Relaxed surfaces of Hf5W3O19 (P-1)

Miller indices refer to the conventional cell with roughly a = 23.9 Å, b = 5.1 Å, c = 5.3 Å, alpha = 90.0°, beta = 97.6°, gamma = 95.2°. A slab's termination, or an adsorbate's site, needn't be the most stable one. Unless it was free, the lattice is the bulk crystal's, which may come from another functional.

A (100) slab (10 Hf, 38 O and 6 W atoms), relaxed in r2SCAN:
54
Lattice="5.1162 0 0 -0.0444 5.3673 0 0 0 38.6366" pbc="T T F"
O 3.215 2.166 7.222
O 1.399 0.745 8.681
O 1.334 3.434 8.756
W 2.838 2.119 8.863
O 4.019 0.738 9.36
O 3.951 3.531 9.421
W 0.303 4.803 9.402
O 0.899 4.853 11.031
O 2.226 2.019 11.157
O 3.822 0.174 12.475
O 4.413 2.799 12.457
W 2.967 1.701 12.756
Hf 0.477 4.339 13.007
O 1.36 0.778 13.745
O 2.075 3.352 13.788
O 3.776 1.701 14.713
O 4.682 4.406 14.762
Hf 0.225 0.872 15.638
Hf 3.109 3.492 15.644
O 1.623 2.157 16.526
O 1.723 4.836 16.511
O 4.246 2.387 17.063
O 4.224 5.084 17.089
Hf 2.786 0.955 17.93
Hf 0.586 3.655 17.929
O 2.043 2.684 18.974
O 1.295 5.365 18.984
O 3.881 1.02 19.662
O 4.585 3.706 19.653
Hf 0.222 0.049 20.708
Hf 3.138 2.749 20.707
O 1.656 3.988 21.548
O 1.679 1.317 21.574
O 4.301 1.547 22.111
O 4.157 4.235 22.126
Hf 2.815 0.212 22.993
Hf 0.583 2.832 22.999
O 2.148 2.003 23.923
O 1.197 4.665 23.875
O 3.849 0.352 24.848
O 4.565 2.926 24.892
Hf 0.286 4.733 25.629
W 2.958 2.003 25.881
O 1.511 0.905 26.179
O 2.102 3.53 26.162
O 3.698 1.685 27.479
O 4.981 4.218 27.606
O 1.973 0.173 29.215
W 0.461 4.268 29.235
O 1.905 2.966 29.277
W 3.086 1.585 29.773
O 4.591 0.27 29.881
O 4.525 2.959 29.956
O 2.71 1.538 31.415

A (100) slab with H2O added as an adsorbate (2 H, 10 Hf, 39 O and 6 W atoms), relaxed in r2SCAN with the first 47 atoms held:
57
Lattice="5.1162 0 0 -0.0444 5.3673 0 0 0 38.6366" pbc="T T F"
O 3.215 2.166 5.972
O 1.399 0.745 7.431
O 1.334 3.434 7.506
W 2.838 2.119 7.613
O 4.019 0.738 8.11
O 3.951 3.531 8.171
W 0.303 4.803 8.152
O 0.899 4.853 9.781
O 2.226 2.019 9.907
O 3.822 0.174 11.225
O 4.413 2.799 11.207
W 2.967 1.701 11.506
Hf 0.477 4.339 11.757
O 1.36 0.778 12.495
O 2.075 3.352 12.538
O 3.776 1.701 13.463
O 4.682 4.406 13.512
Hf 0.225 0.872 14.388
Hf 3.109 3.492 14.394
O 1.623 2.157 15.276
O 1.723 4.836 15.261
O 4.246 2.387 15.813
O 4.224 5.084 15.839
Hf 2.786 0.955 16.68
Hf 0.586 3.655 16.679
O 2.043 2.684 17.724
O 1.295 5.365 17.734
O 3.881 1.02 18.412
O 4.585 3.706 18.403
Hf 0.222 0.049 19.458
Hf 3.138 2.749 19.457
O 1.679 1.317 20.324
O 1.656 3.988 20.298
O 4.301 1.547 20.861
O 4.157 4.235 20.876
Hf 2.815 0.212 21.743
Hf 0.583 2.832 21.749
O 1.197 4.665 22.625
O 2.148 2.003 22.673
O 3.849 0.352 23.598
O 4.565 2.926 23.642
Hf 0.286 4.733 24.379
W 2.958 2.003 24.631
O 1.511 0.905 24.929
O 2.102 3.53 24.912
O 3.698 1.685 26.229
O 4.981 4.218 26.356
O 1.985 0.139 27.772
O 1.834 2.899 27.875
W 0.415 4.244 28.02
W 3.014 1.541 28.358
O 4.576 0.319 28.563
O 4.409 2.965 28.656
O 2.546 1.463 30.022
O 1.204 4.32 30.159
H 1.707 5.139 30.345
H 1.759 3.56 30.391

A (100) slab with H2O added as an adsorbate (2 H, 10 Hf, 39 O and 6 W atoms), relaxed in r2SCAN with the first 47 atoms held:
57
Lattice="5.1162 0 0 -0.0444 5.3673 0 0 0 38.6366" pbc="T T F"
O 3.215 2.166 5.972
O 1.399 0.745 7.431
O 1.334 3.434 7.506
W 2.838 2.119 7.613
O 4.019 0.738 8.11
O 3.951 3.531 8.171
W 0.303 4.803 8.152
O 0.899 4.853 9.781
O 2.226 2.019 9.907
O 3.822 0.174 11.225
O 4.413 2.799 11.207
W 2.967 1.701 11.506
Hf 0.477 4.339 11.757
O 1.36 0.778 12.495
O 2.075 3.352 12.538
O 3.776 1.701 13.463
O 4.682 4.406 13.512
Hf 0.225 0.872 14.388
Hf 3.109 3.492 14.394
O 1.623 2.157 15.276
O 1.723 4.836 15.261
O 4.246 2.387 15.813
O 4.224 5.084 15.839
Hf 2.786 0.955 16.68
Hf 0.586 3.655 16.679
O 2.043 2.684 17.724
O 1.295 5.365 17.734
O 3.881 1.02 18.412
O 4.585 3.706 18.403
Hf 0.222 0.049 19.458
Hf 3.138 2.749 19.457
O 1.679 1.317 20.324
O 1.656 3.988 20.298
O 4.301 1.547 20.861
O 4.157 4.235 20.876
Hf 2.815 0.212 21.743
Hf 0.583 2.832 21.749
O 1.197 4.665 22.625
O 2.148 2.003 22.673
O 3.849 0.352 23.598
O 4.565 2.926 23.642
Hf 0.286 4.733 24.379
W 2.958 2.003 24.631
O 1.511 0.905 24.929
O 2.102 3.53 24.912
O 3.698 1.685 26.229
O 4.981 4.218 26.356
O 1.886 2.914 27.826
O 1.926 0.157 27.864
W 0.455 4.287 28.005
W 3.049 1.62 28.4
O 4.476 0.185 28.648
O 4.508 2.846 28.597
O 2.562 1.691 30.051
O 1.199 4.088 30.178
H 1.631 3.211 30.3
H 0.461 4.121 30.796

A (100) slab with NH3 added as an adsorbate (3 H, 10 Hf, 1 N, 38 O and 6 W atoms), relaxed in r2SCAN with the first 47 atoms held:
58
Lattice="5.1162 0 0 -0.0444 5.3673 0 0 0 38.6366" pbc="T T F"
O 3.215 2.166 5.972
O 1.399 0.745 7.431
O 1.334 3.434 7.506
W 2.838 2.119 7.613
O 4.019 0.738 8.11
O 3.951 3.531 8.171
W 0.303 4.803 8.152
O 0.899 4.853 9.781
O 2.226 2.019 9.907
O 3.822 0.174 11.225
O 4.413 2.799 11.207
W 2.967 1.701 11.506
Hf 0.477 4.339 11.757
O 1.36 0.778 12.495
O 2.075 3.352 12.538
O 3.776 1.701 13.463
O 4.682 4.406 13.512
Hf 0.225 0.872 14.388
Hf 3.109 3.492 14.394
O 1.623 2.157 15.276
O 1.723 4.836 15.261
O 4.246 2.387 15.813
O 4.224 5.084 15.839
Hf 2.786 0.955 16.68
Hf 0.586 3.655 16.679
O 2.043 2.684 17.724
O 1.295 5.365 17.734
O 3.881 1.02 18.412
O 4.585 3.706 18.403
Hf 0.222 0.049 19.458
Hf 3.138 2.749 19.457
O 1.679 1.317 20.324
O 1.656 3.988 20.298
O 4.301 1.547 20.861
O 4.157 4.235 20.876
Hf 2.815 0.212 21.743
Hf 0.583 2.832 21.749
O 1.197 4.665 22.625
O 2.148 2.003 22.673
O 3.849 0.352 23.598
O 4.565 2.926 23.642
Hf 0.286 4.733 24.379
W 2.958 2.003 24.631
O 1.511 0.905 24.929
O 2.102 3.53 24.912
O 3.698 1.685 26.229
O 4.981 4.218 26.356
O 1.999 0.104 27.813
O 1.815 2.868 27.868
W 0.409 4.253 28.03
W 3.005 1.55 28.358
O 4.58 0.322 28.575
O 4.393 2.967 28.651
O 2.587 1.499 30.038
N 1.16 4.245 30.223
H 1.704 3.404 30.414
H 1.728 5.072 30.415
H 0.37 4.253 30.856

A (100) slab (10 Hf, 38 O and 6 W atoms), relaxed in HSE06+D4 with the first 47 atoms held:
54
Lattice="5.1162 0 0 -0.0444 5.3673 0 0 0 38.6366" pbc="T T F"
O 3.215 2.166 5.972
O 1.399 0.745 7.431
O 1.334 3.434 7.506
W 2.838 2.119 7.613
O 4.019 0.738 8.11
O 3.951 3.531 8.171
W 0.303 4.803 8.152
O 0.899 4.853 9.781
O 2.226 2.019 9.907
O 3.822 0.174 11.225
O 4.413 2.799 11.207
W 2.967 1.701 11.506
Hf 0.477 4.339 11.757
O 1.36 0.778 12.495
O 2.075 3.352 12.538
O 3.776 1.701 13.463
O 4.682 4.406 13.512
Hf 0.225 0.872 14.388
Hf 3.109 3.492 14.394
O 1.623 2.157 15.276
O 1.723 4.836 15.261
O 4.246 2.387 15.813
O 4.224 5.084 15.839
Hf 2.786 0.955 16.68
Hf 0.586 3.655 16.679
O 2.043 2.684 17.724
O 1.295 5.365 17.734
O 3.881 1.02 18.412
O 4.585 3.706 18.403
Hf 0.222 0.049 19.458
Hf 3.138 2.749 19.457
O 1.679 1.317 20.324
O 1.656 3.988 20.298
O 4.301 1.547 20.861
O 4.157 4.235 20.876
Hf 2.815 0.212 21.743
Hf 0.583 2.832 21.749
O 1.197 4.665 22.625
O 2.148 2.003 22.673
O 3.849 0.352 23.598
O 4.565 2.926 23.642
Hf 0.286 4.733 24.379
W 2.958 2.003 24.631
O 1.511 0.905 24.929
O 2.102 3.53 24.912
O 3.698 1.685 26.229
O 4.981 4.218 26.356
O 1.947 0.181 27.973
O 1.901 2.974 28.03
W 0.438 4.27 27.981
W 3.06 1.59 28.502
O 4.565 0.256 28.606
O 4.524 2.946 28.674
O 2.72 1.547 30.141

A (100) slab with H2O added as an adsorbate (2 H, 10 Hf, 39 O and 6 W atoms), relaxed in HSE06+D4 with the first 47 atoms held:
57
Lattice="5.1162 0 0 -0.0444 5.3673 0 0 0 38.6366" pbc="T T F"
O 3.215 2.166 5.972
O 1.399 0.745 7.431
O 1.334 3.434 7.506
W 2.838 2.119 7.613
O 4.019 0.738 8.11
O 3.951 3.531 8.171
W 0.303 4.803 8.152
O 0.899 4.853 9.781
O 2.226 2.019 9.907
O 3.822 0.174 11.225
O 4.413 2.799 11.207
W 2.967 1.701 11.506
Hf 0.477 4.339 11.757
O 1.36 0.778 12.495
O 2.075 3.352 12.538
O 3.776 1.701 13.463
O 4.682 4.406 13.512
Hf 0.225 0.872 14.388
Hf 3.109 3.492 14.394
O 1.623 2.157 15.276
O 1.723 4.836 15.261
O 4.246 2.387 15.813
O 4.224 5.084 15.839
Hf 2.786 0.955 16.68
Hf 0.586 3.655 16.679
O 2.043 2.684 17.724
O 1.295 5.365 17.734
O 3.881 1.02 18.412
O 4.585 3.706 18.403
Hf 0.222 0.049 19.458
Hf 3.138 2.749 19.457
O 1.679 1.317 20.324
O 1.656 3.988 20.298
O 4.301 1.547 20.861
O 4.157 4.235 20.876
Hf 2.815 0.212 21.743
Hf 0.583 2.832 21.749
O 1.197 4.665 22.625
O 2.148 2.003 22.673
O 3.849 0.352 23.598
O 4.565 2.926 23.642
Hf 0.286 4.733 24.379
W 2.958 2.003 24.631
O 1.511 0.905 24.929
O 2.102 3.53 24.912
O 3.698 1.685 26.229
O 4.981 4.218 26.356
O 1.953 0.166 27.774
O 1.842 2.926 27.885
W 0.39 4.252 28.016
W 2.986 1.553 28.342
O 4.546 0.307 28.538
O 4.419 2.956 28.633
O 2.559 1.472 30.004
O 1.178 4.348 30.152
H 1.678 5.166 30.333
H 1.726 3.59 30.395

A (100) slab with NH3 added as an adsorbate (3 H, 10 Hf, 1 N, 38 O and 6 W atoms), relaxed in HSE06+D4 with the first 47 atoms held:
58
Lattice="5.1162 0 0 -0.0444 5.3673 0 0 0 38.6366" pbc="T T F"
O 3.215 2.166 5.972
O 1.399 0.745 7.431
O 1.334 3.434 7.506
W 2.838 2.119 7.613
O 4.019 0.738 8.11
O 3.951 3.531 8.171
W 0.303 4.803 8.152
O 0.899 4.853 9.781
O 2.226 2.019 9.907
O 3.822 0.174 11.225
O 4.413 2.799 11.207
W 2.967 1.701 11.506
Hf 0.477 4.339 11.757
O 1.36 0.778 12.495
O 2.075 3.352 12.538
O 3.776 1.701 13.463
O 4.682 4.406 13.512
Hf 0.225 0.872 14.388
Hf 3.109 3.492 14.394
O 1.623 2.157 15.276
O 1.723 4.836 15.261
O 4.246 2.387 15.813
O 4.224 5.084 15.839
Hf 2.786 0.955 16.68
Hf 0.586 3.655 16.679
O 2.043 2.684 17.724
O 1.295 5.365 17.734
O 3.881 1.02 18.412
O 4.585 3.706 18.403
Hf 0.222 0.049 19.458
Hf 3.138 2.749 19.457
O 1.679 1.317 20.324
O 1.656 3.988 20.298
O 4.301 1.547 20.861
O 4.157 4.235 20.876
Hf 2.815 0.212 21.743
Hf 0.583 2.832 21.749
O 1.197 4.665 22.625
O 2.148 2.003 22.673
O 3.849 0.352 23.598
O 4.565 2.926 23.642
Hf 0.286 4.733 24.379
W 2.958 2.003 24.631
O 1.511 0.905 24.929
O 2.102 3.53 24.912
O 3.698 1.685 26.229
O 4.981 4.218 26.356
O 1.955 0.148 27.816
O 1.841 2.91 27.868
W 0.39 4.257 28.024
W 2.985 1.565 28.344
O 4.535 0.293 28.557
O 4.424 2.941 28.628
O 2.594 1.525 30.018
N 1.147 4.266 30.209
H 1.701 3.432 30.393
H 1.705 5.1 30.393
H 0.36 4.267 30.844
